Relaxed structures from a DFT study of B on S's site in free-standing monolayer 1T-SnS2

They can include metastable forms and reference structures, such as a clean host or a free molecule. Learned potentials proposed many of the starting structures, and made any amorphous part.

A slab (BS71Sn36, charge -2, net moment 1 μB), relaxed in r2SCAN+rVV10:
108
Lattice="21.931 0 0 -10.9655 18.9928 0 0 0 19" pbc="T T F"
S 1.952 0.985 7.959
S 19.978 0.986 7.959
S 0 4.366 7.962
S -1.829 13.717 8.047
S 1.827 13.717 8.043
S -0.001 16.885 8.047
S 3.643 16.878 8.047
S 5.527 1.055 8.069
S 9.148 1.057 8.067
S 12.782 1.058 8.067
S 16.405 1.057 8.069
S 3.614 4.197 8.145
S 7.297 4.219 8.098
S 10.966 4.222 8.085
S 14.634 4.221 8.101
S 18.316 4.198 8.15
S -1.85 7.423 8.072
S 1.848 7.423 8.068
S 5.475 7.373 8.094
S 9.135 7.382 8.089
S 12.798 7.383 8.092
S 16.455 7.374 8.101
S 7.312 10.55 8.075
S 14.62 10.55 8.082
S -3.662 10.559 8.067
S -0.002 10.564 8.051
S 3.66 10.559 8.059
S 10.967 10.556 8.086
S -5.478 13.708 8.065
S 5.478 13.708 8.057
S 9.145 13.729 8.089
S 12.789 13.729 8.093
S -7.287 16.847 8.066
S 7.287 16.848 8.062
S -3.644 16.878 8.052
S 10.966 16.93 8.139
Sn 3.63 0.016 9.51
Sn 7.304 0.002 9.532
Sn 10.965 0.003 9.524
Sn 14.628 0.001 9.528
Sn 18.301 0.015 9.509
Sn 9.13 3.16 9.547
Sn 12.8 3.16 9.548
Sn 0 6.303 9.513
Sn -5.475 9.493 9.547
Sn -1.826 9.49 9.532
Sn 1.826 9.49 9.527
Sn 5.474 9.493 9.538
Sn 9.136 9.498 9.544
Sn 12.795 9.498 9.549
Sn -7.309 12.672 9.542
Sn -3.657 12.661 9.524
Sn 0 12.658 9.506
Sn 3.657 12.661 9.516
Sn 7.309 12.671 9.535
Sn -5.487 15.834 9.528
Sn -1.831 15.83 9.507
Sn 1.83 15.829 9.504
Sn 5.487 15.833 9.522
Sn 0 0.101 9.564
Sn -1.741 3.115 9.572
Sn 1.738 3.116 9.569
Sn 5.453 3.142 9.578
Sn 16.477 3.142 9.58
Sn -3.621 6.317 9.582
Sn 3.621 6.317 9.576
Sn 7.293 6.322 9.559
Sn 10.965 6.33 9.551
Sn 14.637 6.322 9.565
Sn 10.965 12.682 9.555
Sn -9.132 15.865 9.573
Sn 9.132 15.865 9.568
B 0.001 2.107 10.605
S 3.73 2.062 11.038
S 7.342 2.11 11.016
S 10.965 2.107 11.004
S 14.588 2.108 11.016
S 18.2 2.06 11.039
S 5.491 5.281 11.032
S 9.143 5.278 11.015
S 12.786 5.277 11.017
S 16.44 5.28 11.037
S -1.823 5.366 11.041
S 1.825 5.365 11.038
S 7.314 8.448 11.009
S 10.964 8.443 11.013
S 14.615 8.448 11.016
S -3.67 8.471 11.017
S 0.001 8.463 10.983
S 3.672 8.471 11.01
S -5.481 11.609 11.002
S -1.826 11.619 10.984
S 1.828 11.618 10.98
S 5.481 11.609 10.993
S 9.134 11.602 11.006
S 12.794 11.602 11.011
S -7.294 14.745 11.011
S 7.293 14.744 11.005
S -3.645 14.768 10.984
S 0.001 14.772 10.969
S 3.646 14.767 10.977
S 10.964 14.764 11.026
S -9.062 17.898 11.033
S -5.466 17.927 10.982
S -1.818 17.931 10.985
S 1.819 17.93 10.983
S 5.465 17.926 10.978
S 9.06 17.896 11.032

A slab (BS71Sn36, charge -2, net moment 1 μB), relaxed in r2SCAN+rVV10:
108
Lattice="21.931 0 0 -10.9655 18.9928 0 0 0 19" pbc="T T F"
S 2.01 0.706 7.773
S 3.596 4.188 7.844
S -0.22 4.549 7.782
S 5.588 0.999 7.95
S 7.28 4.198 8
S 5.446 7.372 8.003
S 1.83 7.503 7.953
S 9.19 1.038 8.055
S 12.855 1.075 8.12
S 20.307 1.161 8.076
S 10.976 4.226 8.095
S 9.131 7.384 8.077
S 12.778 7.382 8.145
S -1.947 7.497 8.109
S -3.685 10.587 8.143
S -0.007 10.612 8.079
S 3.666 10.605 8.059
S 7.319 10.56 8.101
S -5.471 13.676 8.146
S -1.807 13.73 8.116
S 1.856 13.746 8.097
S 5.532 13.76 8.127
S -7.279 16.722 8.115
S -3.608 16.846 8.079
S 0.039 16.892 8.095
S 3.725 16.921 8.119
S 16.513 1.123 8.172
S 14.636 4.242 8.178
S 16.423 7.412 8.177
S 10.953 10.544 8.15
S 14.618 10.554 8.16
S 9.164 13.721 8.189
S 12.799 13.686 8.187
S 7.404 16.902 8.18
S 18.322 4.256 8.312
S 11.019 16.913 8.332
Sn 1.547 2.996 8.949
B -0.451 1.844 9.382
Sn 5.366 3.116 9.389
Sn 3.552 6.254 9.392
Sn 0.003 6.389 9.376
Sn -7.26 18.968 9.371
Sn 9.093 3.155 9.512
Sn 7.245 6.294 9.474
Sn 1.839 9.524 9.5
Sn 5.45 9.462 9.517
Sn -3.625 18.989 9.498
Sn 11.004 0.013 9.559
Sn 14.693 0.028 9.598
Sn 18.433 0.092 9.602
Sn 12.783 3.174 9.593
Sn 10.928 6.32 9.569
Sn 14.597 6.344 9.648
Sn -5.494 9.525 9.632
Sn -1.827 9.545 9.586
Sn 9.109 9.47 9.573
Sn 12.773 9.485 9.624
Sn -7.292 12.64 9.637
Sn 7.311 12.648 9.601
Sn -3.638 12.673 9.61
Sn 0.029 12.688 9.562
Sn 3.685 12.689 9.564
Sn -5.441 15.806 9.589
Sn -1.79 15.841 9.562
Sn 1.876 15.856 9.571
Sn 5.543 15.876 9.603
Sn 16.447 3.196 9.699
Sn -3.689 6.426 9.67
Sn 10.964 12.635 9.659
Sn -9.075 15.752 9.685
Sn 9.162 15.809 9.712
Sn -1.882 3.442 9.96
Sn -10.764 18.803 9.997
S 3.481 2.084 10.741
S 1.717 5.136 10.742
S 7.226 2.116 10.929
S 5.375 5.212 10.872
S 3.616 8.365 10.932
S 10.936 2.123 11.021
S 9.071 5.263 10.983
S 7.265 8.388 10.987
S 0.043 8.454 10.957
S 1.851 11.616 11.01
S 5.476 11.574 11.027
S 0.032 14.791 11.033
S 3.701 14.799 11.044
S -5.45 17.972 10.956
S -1.808 17.955 11.008
S 1.874 17.966 11.041
S 5.559 17.984 11.048
S 14.581 2.126 11.093
S 12.734 5.275 11.07
S 16.423 5.335 11.146
S 10.913 8.409 11.058
S -3.683 8.523 11.112
S 14.604 8.46 11.103
S -5.473 11.612 11.104
S -1.786 11.645 11.062
S 9.106 11.554 11.078
S 12.802 11.581 11.109
S -7.252 14.708 11.119
S 7.3 14.73 11.103
S -3.6 14.791 11.063
S 18.218 2.133 11.21
S -1.807 5.573 11.181
S 11.003 14.72 11.16
S -8.865 17.81 11.194
S 9.119 17.875 11.227

A slab (BS71Sn36, net moment 1 μB), relaxed in r2SCAN+rVV10:
108
Lattice="21.931 0 0 -10.9655 18.9928 0 0 0 19" pbc="T T F"
S 2.168 0.892 7.715
S 3.891 4.289 7.687
S 19.673 1.156 7.754
S -0.051 3.386 7.815
S 5.657 1.018 7.936
S 1.851 7.391 7.912
S 5.536 7.422 7.946
S 7.42 4.224 7.969
S 9.179 7.409 8.044
S -0.037 10.515 8.042
S 3.657 10.554 7.999
S 7.332 10.581 8.023
S 5.472 13.724 8.036
S 12.802 13.725 8.042
S 9.148 13.763 8.029
S -7.228 16.779 7.984
S 7.26 16.894 8.03
S 10.98 16.966 7.985
S 9.205 1.042 8.069
S 12.78 1.06 8.141
S 10.998 4.231 8.105
S -1.999 7.358 8.119
S 12.799 7.396 8.144
S -3.676 10.515 8.125
S 14.619 10.545 8.12
S 10.979 10.571 8.07
S -5.458 13.671 8.081
S -1.827 13.682 8.083
S 1.814 13.702 8.054
S -3.609 16.836 8.056
S 0.008 16.868 8.093
S 3.623 16.892 8.09
S 16.331 1.112 8.179
S 14.607 4.238 8.205
S 16.417 7.36 8.219
S 18.299 4.181 8.434
B -0.935 2.002 8.717
Sn 2.144 3.107 8.895
Sn 3.672 6.335 9.325
Sn -7.183 18.94 9.344
Sn 0.146 0.056 9.386
Sn 5.587 3.15 9.352
Sn 7.327 6.347 9.449
Sn 1.832 9.461 9.435
Sn 18.232 0.009 9.503
Sn 9.162 3.165 9.529
Sn -0.02 6.287 9.465
Sn 5.489 9.503 9.458
Sn 9.135 9.525 9.512
Sn 0.006 12.622 9.524
Sn 3.653 12.645 9.498
Sn 7.311 12.69 9.493
Sn 10.958 12.703 9.509
Sn -5.445 15.788 9.517
Sn -1.807 15.793 9.544
Sn 1.826 15.799 9.544
Sn 5.467 15.822 9.517
Sn -9.119 15.853 9.461
Sn 9.128 15.895 9.473
Sn -3.59 18.97 9.495
Sn 12.753 3.167 9.624
Sn 10.953 6.352 9.572
Sn -1.834 9.457 9.557
Sn 12.774 9.523 9.583
Sn 16.425 9.504 9.624
Sn -3.646 12.629 9.569
Sn -7.312 12.674 9.551
Sn 0.009 18.977 9.576
Sn 3.617 18.978 9.616
Sn 16.329 3.17 9.734
Sn 14.577 6.352 9.68
Sn 18.212 6.353 9.748
Sn 19.817 3.226 10.239
S 3.626 2.124 10.706
S 1.906 4.991 10.655
S 5.454 5.246 10.818
S 7.289 2.119 10.943
S 0.053 8.375 10.939
S 3.654 8.373 10.879
S 7.292 8.444 10.94
S 10.97 14.853 10.935
S -5.457 17.942 10.931
S -9.065 18.012 10.88
S 9.169 18.032 10.881
S 9.096 5.289 10.982
S 10.925 8.476 11.024
S 1.84 11.545 10.951
S -1.801 11.566 11.018
S 5.487 11.59 10.95
S 9.129 11.643 10.97
S 12.767 11.66 11.011
S 0.008 14.73 11.008
S 3.657 14.736 10.989
S -7.319 14.808 10.979
S -3.642 14.755 11.016
S 7.328 14.793 10.959
S -1.827 17.915 11.015
S 5.484 17.899 11.012
S 10.913 2.106 11.055
S 14.502 2.095 11.138
S 12.722 5.292 11.093
S -3.668 8.491 11.117
S 14.576 8.494 11.1
S -5.499 11.631 11.052
S 1.807 17.896 11.054
S 16.361 5.294 11.202
S 17.994 1.955 11.286
S -1.846 5.402 11.313

A slab (BS71Sn36, net moment 1 μB), relaxed in HSE06:
108
Lattice="21.9573 0 0 -10.9787 19.0156 0 0 0 19" pbc="T T F"
S 2.187 0.876 7.722
S 3.913 4.298 7.686
S 19.678 1.167 7.776
S -0.037 3.341 7.81
S 1.869 7.427 7.926
S 5.677 1.019 7.961
S 7.441 4.236 8.006
S 5.555 7.439 7.977
S 3.668 10.583 8.041
S -7.234 16.788 8.024
S 10.996 16.968 8.017
S 9.222 1.047 8.118
S 9.197 7.424 8.098
S -0.042 10.54 8.085
S 7.345 10.599 8.075
S 10.995 10.586 8.133
S -5.467 13.686 8.14
S -1.833 13.703 8.139
S 1.816 13.725 8.106
S 5.479 13.743 8.087
S 12.819 13.736 8.1
S 9.16 13.776 8.082
S -3.611 16.857 8.105
S 0.008 16.893 8.148
S 3.624 16.915 8.14
S 7.266 16.907 8.068
S 12.791 1.067 8.197
S 16.337 1.119 8.219
S 11.015 4.242 8.163
S -2.028 7.391 8.153
S 12.814 7.411 8.211
S -3.693 10.542 8.182
S 14.633 10.561 8.189
S 14.614 4.253 8.263
S 16.425 7.377 8.281
S 18.299 4.199 8.46
B -0.933 1.985 8.74
Sn 2.158 3.107 8.857
Sn 3.678 6.349 9.321
Sn -7.187 18.966 9.345
Sn 0.144 0.039 9.39
Sn 5.598 3.157 9.357
Sn 1.837 9.48 9.449
Sn 18.258 0.017 9.508
Sn -0.018 6.311 9.459
Sn 7.337 6.359 9.473
Sn 5.495 9.519 9.484
Sn 3.658 12.666 9.532
Sn 7.318 12.708 9.532
Sn 5.474 15.847 9.549
Sn -9.128 15.87 9.492
Sn 9.135 15.914 9.501
Sn -3.592 18.997 9.52
Sn 9.174 3.173 9.563
Sn 10.966 6.364 9.619
Sn -1.842 9.475 9.586
Sn 9.145 9.54 9.555
Sn 12.788 9.539 9.637
Sn -3.652 12.649 9.613
Sn 0.006 12.642 9.558
Sn -7.321 12.691 9.6
Sn 10.97 12.721 9.554
Sn -5.452 15.81 9.551
Sn -1.808 15.816 9.583
Sn 1.829 15.823 9.582
Sn 0.01 19.004 9.616
Sn 3.623 19.005 9.649
Sn 12.768 3.175 9.67
Sn 14.592 6.364 9.732
Sn 16.443 9.519 9.675
Sn 16.346 3.177 9.764
Sn 18.235 6.364 9.782
Sn 19.835 3.235 10.222
S 1.925 4.996 10.614
S 3.623 2.136 10.676
S 5.459 5.255 10.807
S 7.291 2.127 10.948
S 0.054 8.39 10.937
S 3.658 8.382 10.877
S -9.079 18.047 10.875
S -5.473 17.977 10.934
S 9.177 18.054 10.88
S 9.1 5.299 11.002
S 7.295 8.455 10.955
S -1.803 11.584 11.038
S 1.843 11.56 10.964
S 5.491 11.605 10.968
S 9.136 11.662 10.997
S 12.779 11.681 11.046
S -7.329 14.834 11.004
S -3.648 14.781 11.041
S 0.009 14.751 11.031
S 3.663 14.759 11.009
S 7.334 14.815 10.978
S 10.981 14.878 10.953
S -1.833 17.944 11.035
S 5.499 17.931 11.019
S 10.923 2.112 11.08
S 12.735 5.302 11.127
S -3.669 8.503 11.142
S 10.933 8.491 11.057
S 14.592 8.507 11.138
S -5.505 11.651 11.086
S 1.812 17.923 11.077
S 14.522 2.1 11.161
S 16.382 5.301 11.223
S 18.027 1.964 11.284
S -1.86 5.392 11.314

A slab (BS71Sn36, charge +2, net moment 1 μB), relaxed in HSE06:
108
Lattice="21.9573 0 0 -10.9787 19.0156 0 0 0 19" pbc="T T F"
S 19.746 0.906 7.65
S 3.75 1.038 7.846
S 0.075 3.511 7.804
S 18.138 4.305 7.855
S 16.281 1.05 7.991
S 7.226 16.79 8.012
S 11.014 16.898 7.99
S 5.737 1.444 8.061
S 14.559 4.264 8.102
S 16.448 7.434 8.127
S 9.148 13.711 8.148
S 3.593 16.869 8.136
S 9.128 1.106 8.217
S 12.729 1.072 8.154
S 10.964 4.272 8.232
S -1.74 7.376 8.182
S 12.789 7.428 8.218
S -3.652 10.547 8.204
S 10.975 10.57 8.237
S 14.628 10.578 8.227
S -5.483 13.684 8.221
S -1.839 13.709 8.225
S 1.806 13.695 8.223
S 5.449 13.673 8.188
S 12.801 13.718 8.207
S -3.689 16.911 8.232
S -0.037 16.901 8.201
S 7.374 4.362 8.341
S 9.155 7.442 8.304
S 0.021 10.523 8.265
S 3.648 10.513 8.288
S 7.318 10.56 8.269
S -7.311 16.803 8.289
S 1.831 7.301 8.364
S 5.5 7.406 8.373
S 3.657 4.258 8.495
Sn 19.907 3.046 9.005
Sn 21.732 0.082 9.133
B 0.404 2.293 9.128
Sn 7.169 18.966 9.322
Sn 16.392 3.161 9.445
Sn 18.292 6.327 9.481
Sn 9.114 15.87 9.477
Sn 10.982 0.005 9.648
Sn 12.804 3.184 9.629
Sn 14.64 6.352 9.605
Sn 16.463 9.5 9.649
Sn 10.972 12.688 9.649
Sn 1.808 15.834 9.637
Sn 5.442 15.82 9.569
Sn 12.779 15.819 9.632
Sn 3.594 19.007 9.555
Sn 9.213 3.222 9.723
Sn 11.009 6.378 9.722
Sn -1.851 9.512 9.662
Sn 12.814 9.525 9.691
Sn 9.175 9.552 9.732
Sn -3.659 12.647 9.679
Sn -0.008 12.671 9.693
Sn 3.645 12.674 9.69
Sn 7.316 12.703 9.655
Sn 14.628 12.666 9.698
Sn -5.483 15.751 9.671
Sn -1.827 15.824 9.659
Sn -3.566 18.999 9.683
Sn 5.648 3.295 9.85
Sn -0.001 6.447 9.819
Sn 7.394 6.421 9.825
Sn 1.835 9.527 9.762
Sn 5.514 9.548 9.764
Sn 3.725 6.394 9.872
Sn -7.353 18.819 9.954
Sn 2.155 3.18 10.155
S 18.348 2.104 10.743
S -1.764 4.992 10.74
S 9.147 18.124 10.767
S 16.532 5.229 10.95
S 5.495 17.988 10.946
S 14.673 2.114 11.005
S 7.332 14.874 11.023
S 10.917 14.883 11.03
S -9.366 18.074 10.98
S 11.023 2.11 11.121
S 12.865 5.282 11.104
S -3.637 8.359 11.051
S 14.668 8.431 11.103
S -5.479 11.594 11.129
S -1.838 11.599 11.136
S 12.797 11.648 11.139
S 9.153 11.692 11.135
S -7.342 14.794 11.148
S -3.655 14.78 11.129
S -0.007 14.793 11.122
S 3.654 14.813 11.092
S -1.81 17.947 11.129
S -5.421 17.967 11.132
S 1.832 17.963 11.075
S 7.424 2.093 11.172
S 9.223 5.308 11.222
S -0.037 8.469 11.224
S 7.35 8.523 11.237
S 11.013 8.487 11.175
S 1.817 11.637 11.174
S 5.494 11.675 11.16
S 3.922 2.013 11.35
S 1.793 5.308 11.324
S 5.558 5.329 11.325
S 3.652 8.496 11.253

A slab (BS71Sn36, charge +1), relaxed in HSE06:
108
Lattice="21.9573 0 0 -10.9787 19.0156 0 0 0 19" pbc="T T F"
S 19.661 0.788 7.608
S 3.913 4.373 8.04
S 1.945 1.085 8.132
S 0.082 4.316 8.131
S 5.582 1.071 8.248
S 18.22 4.241 8.312
S 7.421 4.258 8.307
S -1.851 7.391 8.314
S 1.889 7.469 8.251
S 5.567 7.467 8.308
S 10.952 16.828 8.312
S -7.335 16.888 8.312
S 12.788 1.041 8.433
S 16.388 0.997 8.444
S 9.181 1.059 8.376
S 11.012 4.231 8.399
S 14.627 4.208 8.412
S 9.195 7.421 8.376
S 12.821 7.397 8.401
S 16.445 7.4 8.371
S -3.67 10.559 8.379
S -0.006 10.571 8.361
S 3.678 10.59 8.378
S 7.34 10.59 8.399
S 10.987 10.573 8.4
S 14.636 10.562 8.389
S -5.499 13.727 8.378
S -1.841 13.727 8.394
S 1.814 13.727 8.42
S 5.465 13.723 8.434
S 9.128 13.731 8.411
S 12.801 13.71 8.369
S -3.657 16.894 8.358
S -0.013 16.893 8.419
S 7.228 16.863 8.444
S 3.616 16.878 8.459
B 20.611 1.334 8.908
Sn 2.082 3.316 9.215
Sn 3.708 0.051 9.641
Sn 0.067 6.357 9.643
Sn 5.58 3.195 9.68
Sn 20.012 3.312 9.703
Sn 3.727 6.404 9.681
Sn 11.04 18.841 9.708
Sn 7.336 0.006 9.785
Sn 9.176 3.178 9.827
Sn 7.363 6.364 9.787
Sn 18.276 6.358 9.782
Sn -5.492 9.511 9.834
Sn -1.822 9.501 9.799
Sn 1.844 9.52 9.788
Sn 5.51 9.527 9.828
Sn -7.318 12.673 9.833
Sn -3.665 12.674 9.836
Sn -0.015 12.667 9.847
Sn -1.846 15.839 9.845
Sn 12.814 15.817 9.78
Sn -5.492 15.857 9.797
Sn 16.406 3.137 9.866
Sn 12.79 3.162 9.88
Sn 10.997 6.347 9.852
Sn 14.636 6.336 9.854
Sn 9.166 9.519 9.852
Sn 12.816 9.512 9.852
Sn 3.641 12.661 9.871
Sn 7.304 12.664 9.88
Sn 10.976 12.676 9.852
Sn 1.792 15.825 9.889
Sn 5.429 15.796 9.915
Sn 9.089 15.807 9.865
Sn 7.163 18.926 9.927
Sn -0.023 19.008 9.869
Sn 3.587 18.989 9.915
S 3.583 2.212 10.991
S 1.876 5.163 10.991
S 7.288 2.134 11.226
S 18.246 2.07 11.247
S -1.735 5.246 11.183
S 5.487 5.28 11.152
S 0.026 8.382 11.197
S 3.663 8.413 11.228
S 9.085 17.933 11.249
S -5.537 18.016 11.194
S -9.133 18.06 11.183
S 10.948 2.115 11.319
S 14.596 2.115 11.346
S 9.148 5.292 11.276
S 12.817 5.29 11.314
S 16.504 5.275 11.276
S -3.632 8.422 11.261
S 7.327 8.445 11.276
S 10.992 8.459 11.304
S 14.656 8.452 11.298
S -5.488 11.622 11.29
S -1.837 11.591 11.282
S 1.81 11.58 11.294
S 5.476 11.592 11.32
S 9.16 11.624 11.314
S 12.818 11.636 11.297
S -7.331 14.829 11.259
S -3.69 14.8 11.28
S -0.039 14.768 11.318
S 7.3 14.752 11.346
S 10.99 14.824 11.275
S -1.875 17.963 11.291
S 3.614 14.748 11.354
S 1.771 17.941 11.354
S 5.407 17.911 11.392

A slab (BS71Sn36, net moment 1 μB), relaxed in HSE06:
108
Lattice="21.9573 0 0 -10.9787 19.0156 0 0 0 19" pbc="T T F"
S 19.666 1.012 7.68
S 3.756 1.012 7.801
S 0.182 3.848 7.837
S 11.019 16.885 7.927
S 16.264 1.086 8.046
S 5.736 1.441 8.021
S 7.218 16.811 7.979
S 12.73 1.076 8.146
S -1.912 7.398 8.067
S 0.018 10.544 8.135
S -1.841 13.719 8.144
S 1.815 13.715 8.146
S 5.462 13.693 8.138
S 9.152 13.721 8.104
S -0.035 16.911 8.149
S 3.59 16.888 8.104
S 9.131 1.109 8.175
S 14.601 4.249 8.153
S 18.315 4.174 8.151
S 10.976 4.27 8.218
S 2.022 7.413 8.184
S 12.799 7.416 8.221
S 16.453 7.38 8.168
S -3.66 10.54 8.15
S 3.685 10.55 8.215
S 7.334 10.566 8.232
S 10.984 10.567 8.208
S 14.634 10.564 8.197
S -5.479 13.682 8.16
S 12.809 13.726 8.166
S -7.298 16.802 8.234
S -3.685 16.91 8.169
S 7.376 4.355 8.307
S 5.538 7.4 8.335
S 9.17 7.439 8.283
S 3.639 4.222 8.48
Sn 21.686 0.206 8.923
B 0.191 2.591 9.152
Sn 7.188 18.986 9.32
Sn 0.012 6.23 9.447
Sn 9.134 15.911 9.416
Sn 5.452 15.824 9.525
Sn 10.976 0.004 9.613
Sn 12.805 3.183 9.629
Sn 16.416 3.162 9.567
Sn -3.64 6.315 9.589
Sn 14.648 6.349 9.642
Sn -5.473 9.489 9.624
Sn -1.81 9.45 9.566
Sn 1.825 9.483 9.629
Sn -3.646 12.624 9.609
Sn -0.002 12.642 9.59
Sn 3.648 12.665 9.624
Sn 7.324 12.719 9.611
Sn 10.978 12.706 9.602
Sn 14.636 12.671 9.648
Sn -5.485 15.747 9.609
Sn -1.826 15.814 9.589
Sn 1.81 15.825 9.58
Sn 12.777 15.86 9.586
Sn -3.58 18.999 9.622
Sn 3.598 19.007 9.563
Sn 19.975 3.063 9.673
Sn 9.196 3.223 9.688
Sn 11.007 6.381 9.708
Sn 12.822 9.529 9.67
Sn 5.507 9.552 9.715
Sn 9.175 9.559 9.702
Sn 5.608 3.307 9.814
Sn 3.693 6.411 9.813
Sn 7.382 6.425 9.798
Sn -7.361 18.831 9.936
Sn 2.085 3.237 10.183
S 9.205 18.155 10.689
S 5.492 17.951 10.928
S 18.167 1.972 10.993
S 14.61 2.098 11.046
S -1.861 5.199 11.026
S 16.477 5.252 11.045
S -3.644 8.426 11.047
S -0.006 8.396 10.997
S -1.819 11.581 11.039
S -0.009 14.775 11.042
S 3.652 14.801 11.034
S 7.355 14.889 10.973
S 10.92 14.889 10.977
S 1.815 17.943 11.044
S -9.324 18.025 10.973
S 7.405 2.091 11.12
S 10.993 2.104 11.093
S 12.833 5.283 11.109
S 14.658 8.464 11.1
S -5.48 11.609 11.077
S 1.814 11.614 11.067
S 5.513 11.692 11.108
S 9.165 11.705 11.092
S 12.799 11.662 11.096
S -7.334 14.79 11.091
S -3.649 14.773 11.057
S -1.82 17.938 11.07
S -5.405 17.953 11.074
S 9.218 5.308 11.193
S 3.677 8.536 11.186
S 7.362 8.545 11.202
S 11.011 8.499 11.152
S 3.911 1.994 11.311
S 5.566 5.346 11.282
S 1.886 5.378 11.32

A slab (BS71Sn36, net moment 1 μB), relaxed in HSE06:
108
Lattice="21.9573 0 0 -10.9787 19.0156 0 0 0 19" pbc="T T F"
S 19.675 0.787 7.63
S 1.94 1.094 8.141
S 0.089 4.31 8.135
S 3.919 4.377 8.066
S 5.605 1.086 8.266
S 7.427 4.256 8.329
S 18.237 4.252 8.313
S -1.85 7.405 8.324
S 1.913 7.483 8.265
S 5.569 7.474 8.329
S 10.969 16.839 8.32
S -7.324 16.882 8.326
S 16.366 1.017 8.421
S 9.18 1.07 8.391
S 12.796 1.051 8.438
S 11.019 4.239 8.414
S 14.631 4.21 8.415
S 9.21 7.43 8.396
S 12.823 7.407 8.415
S 16.464 7.413 8.381
S -3.66 10.559 8.391
S 0.006 10.579 8.374
S 3.687 10.585 8.392
S 7.35 10.593 8.415
S 10.997 10.57 8.416
S 14.646 10.569 8.404
S -5.495 13.737 8.392
S -1.824 13.738 8.406
S 1.816 13.734 8.427
S 5.478 13.725 8.44
S 9.131 13.734 8.416
S 12.821 13.722 8.382
S 7.234 16.832 8.423
S -3.646 16.901 8.373
S -0.007 16.89 8.427
S 3.623 16.881 8.455
B 20.659 1.361 8.901
Sn 2.084 3.317 9.24
Sn 3.715 0.061 9.656
Sn 5.586 3.199 9.705
Sn 20.024 3.32 9.711
Sn 0.08 6.36 9.655
Sn 3.734 6.408 9.705
Sn 11.049 18.847 9.728
Sn 7.344 0.013 9.804
Sn 9.186 3.183 9.847
Sn -3.668 6.364 9.791
Sn 7.372 6.369 9.811
Sn -5.48 9.517 9.848
Sn -1.81 9.506 9.813
Sn 1.853 9.525 9.804
Sn 5.52 9.532 9.847
Sn -7.307 12.681 9.849
Sn -9.132 15.827 9.795
Sn -5.483 15.867 9.813
Sn 10.966 -0.002 9.88
Sn 16.42 3.14 9.86
Sn 12.803 3.167 9.889
Sn 14.649 6.341 9.865
Sn 11.007 6.353 9.871
Sn 9.175 9.525 9.871
Sn 12.827 9.518 9.869
Sn -3.655 12.681 9.85
Sn -0.004 12.673 9.859
Sn 3.651 12.667 9.881
Sn 7.314 12.672 9.89
Sn 10.986 12.685 9.866
Sn -1.836 15.846 9.858
Sn 1.804 15.832 9.893
Sn 5.442 15.805 9.91
Sn 9.099 15.816 9.863
Sn 7.185 18.938 9.878
Sn 3.6 18.995 9.909
S 3.595 2.231 11.019
S 1.897 5.167 11.017
S 7.301 2.14 11.248
S 18.263 2.085 11.237
S -1.738 5.247 11.198
S 5.489 5.283 11.178
S 0.036 8.403 11.214
S 3.673 8.422 11.249
S 9.103 17.937 11.244
S -5.515 18.016 11.214
S -9.133 18.055 11.205
S 10.964 2.129 11.334
S 14.611 2.118 11.346
S 9.168 5.295 11.298
S 12.823 5.29 11.328
S 16.524 5.272 11.282
S -3.623 8.428 11.274
S 7.34 8.461 11.298
S 11.003 8.465 11.323
S 14.668 8.465 11.313
S -5.485 11.624 11.306
S -1.819 11.593 11.296
S 1.815 11.585 11.308
S 5.496 11.599 11.335
S 9.163 11.628 11.329
S 12.836 11.639 11.314
S -7.322 14.833 11.275
S -3.679 14.814 11.296
S -0.026 14.775 11.329
S 7.308 14.761 11.348
S 10.997 14.841 11.285
S -1.869 17.965 11.307
S 3.628 14.767 11.359
S 1.794 17.944 11.359
S 5.424 17.922 11.37
